Relaxed structures: GaAs0.75Sb0.25/Al0.75Ga0.25As0.4375Sb0.5625 on AlAs0.5Sb0.5(001)

Each layer is strained to the substrate's lattice, and an alloy is one quasirandom cell.

Bulk GaAs0.75Sb0.25, strained in its (001) plane (12 As, 16 Ga and 4 Sb atoms), relaxed in r2SCAN+rVV10:
32
Lattice="8.3651 0 0 0 8.3651 0 0 0 11.2574" pbc="T T T"
Ga 0.102 4.167 0.635
Ga 0.025 0.017 0.702
Ga 4.158 0 0.725
Ga 4.076 4.185 0.659
As 2.075 0.011 2.085
As 6.293 0.017 2.083
As 2.073 4.169 2.086
Sb 6.288 4.176 2.089
Ga 2.011 6.277 3.399
Ga 2.083 2.083 3.468
Ga 6.378 6.373 3.517
Ga 6.278 2.003 3.578
As 0.045 2.074 4.896
As 4.134 2.07 4.894
As 0.06 6.292 4.901
Sb 4.147 6.288 4.9
Ga 0.113 0.007 6.283
Ga 4.086 4.086 6.33
Ga 0.092 4.175 6.263
Ga 4.067 0.091 6.355
As 2.074 0.017 7.769
Sb 6.285 0.016 7.76
As 2.076 4.165 7.76
Sb 6.284 4.165 7.762
Ga 2.075 2.077 9.149
Ga 2.089 6.287 9.13
Ga 6.285 2.09 9.322
Ga 6.27 6.273 9.296
As 0.045 2.079 10.579
As 4.136 2.08 10.584
As 0.041 6.286 10.579
As 4.136 6.286 10.58

Bulk Al0.75Ga0.25As0.4375Sb0.5625, strained in its (001) plane (12 Al, 7 As, 4 Ga and 9 Sb atoms), relaxed in r2SCAN+rVV10:
32
Lattice="8.3651 0 0 0 8.3651 0 0 0 11.8994" pbc="T T T"
Al 0.104 4.194 0.645
Al 0.013 8.355 0.748
Al 4.056 4.205 0.833
Al 4.188 8.343 0.933
As 2.022 4.209 2.203
Sb 6.317 4.204 2.206
As 2.044 8.344 2.196
As 6.335 8.337 2.194
Al 2.061 2.091 3.517
Al 6.292 1.966 3.627
Ga 1.992 6.282 3.621
Ga 6.384 6.378 3.713
Sb 4.142 2.048 5.147
As 0.038 6.314 5.142
Sb 4.157 6.313 5.147
Sb 0.032 2.064 5.163
Ga 0.007 4.286 6.554
Al 4.185 4.183 6.686
Al 0.108 8.262 6.666
Al 4.052 8.361 6.81
Sb 2.036 4.199 8.203
Sb 6.34 4.201 8.207
As 2.022 8.349 8.214
Sb 6.319 8.348 8.208
Al 1.967 1.978 9.677
Al 1.979 6.387 9.693
Al 6.413 2.088 9.794
Ga 6.381 6.277 9.797
As 0.048 2.058 11.234
Sb 4.154 2.06 11.205
As 0.038 6.308 11.217
Sb 4.156 6.308 11.191

A superlattice of the two layers (18 Al, 29 As, 30 Ga and 19 Sb atoms), relaxed in r2SCAN:
96
Lattice="8.3651 0 0 0 8.3651 0 0 0 34.7323" pbc="T T T"
Ga 0.081 4.258 0.565
Ga 4.089 4.187 0.66
Ga 0.022 8.31 0.684
Ga 4.164 8.356 0.776
As 2.052 4.187 2.05
Sb 6.301 4.193 2.088
As 2.06 8.359 2.098
As 6.308 8.363 2.107
Ga 2.011 6.268 3.416
Ga 2.06 2.092 3.457
Ga 6.38 6.368 3.548
Ga 6.297 2.009 3.575
As 0.046 2.078 4.915
As 4.13 2.074 4.878
As 0.063 6.288 4.924
Sb 4.145 6.282 4.919
Ga 0.112 0.009 6.303
Ga 4.083 4.077 6.34
Ga 0.092 4.175 6.287
Ga 4.062 0.098 6.36
As 2.076 0.02 7.786
Sb 6.28 0.02 7.78
As 2.078 4.163 7.778
Sb 6.28 4.163 7.781
Ga 2.076 2.079 9.169
Ga 2.091 6.287 9.15
Ga 6.285 2.094 9.349
Ga 6.268 6.272 9.319
As 0.05 2.083 10.602
As 4.132 2.086 10.61
As 0.045 6.283 10.607
As 4.132 6.284 10.608
Ga 0.113 4.162 11.933
Ga 0.026 0.024 11.984
Ga 4.155 0.004 12.002
Ga 4.064 4.185 11.956
As 2.076 0.016 13.369
As 6.289 0.025 13.358
As 2.073 4.166 13.413
Sb 6.286 4.171 13.369
Ga 2.012 6.302 14.709
Ga 2.091 2.058 14.8
Ga 6.376 6.377 14.778
Ga 6.272 2.004 14.867
As 4.157 2.048 16.239
As 0.024 2.058 16.21
As 0.035 6.313 16.193
Sb 4.168 6.304 16.192
Al 0.077 4.187 17.508
Al 0.03 0.002 17.61
Al 4.088 4.098 17.62
Al 4.163 0.069 17.725
As 2.058 0.001 19.041
As 2.049 4.19 19.003
As 6.314 8.356 19.008
Sb 6.301 4.187 19.062
Al 2.064 2.101 20.361
Ga 2.025 6.275 20.432
Al 6.294 1.955 20.477
Ga 6.363 6.389 20.531
As 0.044 6.316 21.941
Sb 4.142 2.047 21.993
Sb 0.035 2.066 22.004
Sb 4.16 6.313 21.993
Ga 0.009 4.299 23.379
Al 4.19 4.181 23.528
Al 0.108 8.256 23.491
Al 4.047 8.361 23.652
Sb 2.035 4.199 25.037
Sb 6.346 4.201 25.041
As 2.015 8.344 25.049
Sb 6.32 8.345 25.041
Al 1.966 1.976 26.51
Al 1.978 6.385 26.529
Al 6.417 2.088 26.627
Ga 6.383 6.274 26.631
Sb 4.154 2.061 28.041
Sb 4.155 6.305 28.023
As 0.049 2.056 28.069
As 0.039 6.306 28.053
Al 0.113 4.192 29.383
Al 0.006 8.353 29.483
Al 4.041 4.207 29.571
Al 4.195 8.338 29.664
Sb 6.315 4.204 30.919
As 2.045 8.342 30.912
As 6.334 8.327 30.946
As 2.019 4.213 30.964
Al 2.07 2.066 32.249
Al 6.288 1.982 32.348
Ga 1.981 6.315 32.377
Ga 6.396 6.349 32.459
Sb 0.029 2.061 33.874
Sb 4.149 2.052 33.878
As 0.032 6.319 33.915
Sb 4.164 6.308 33.876
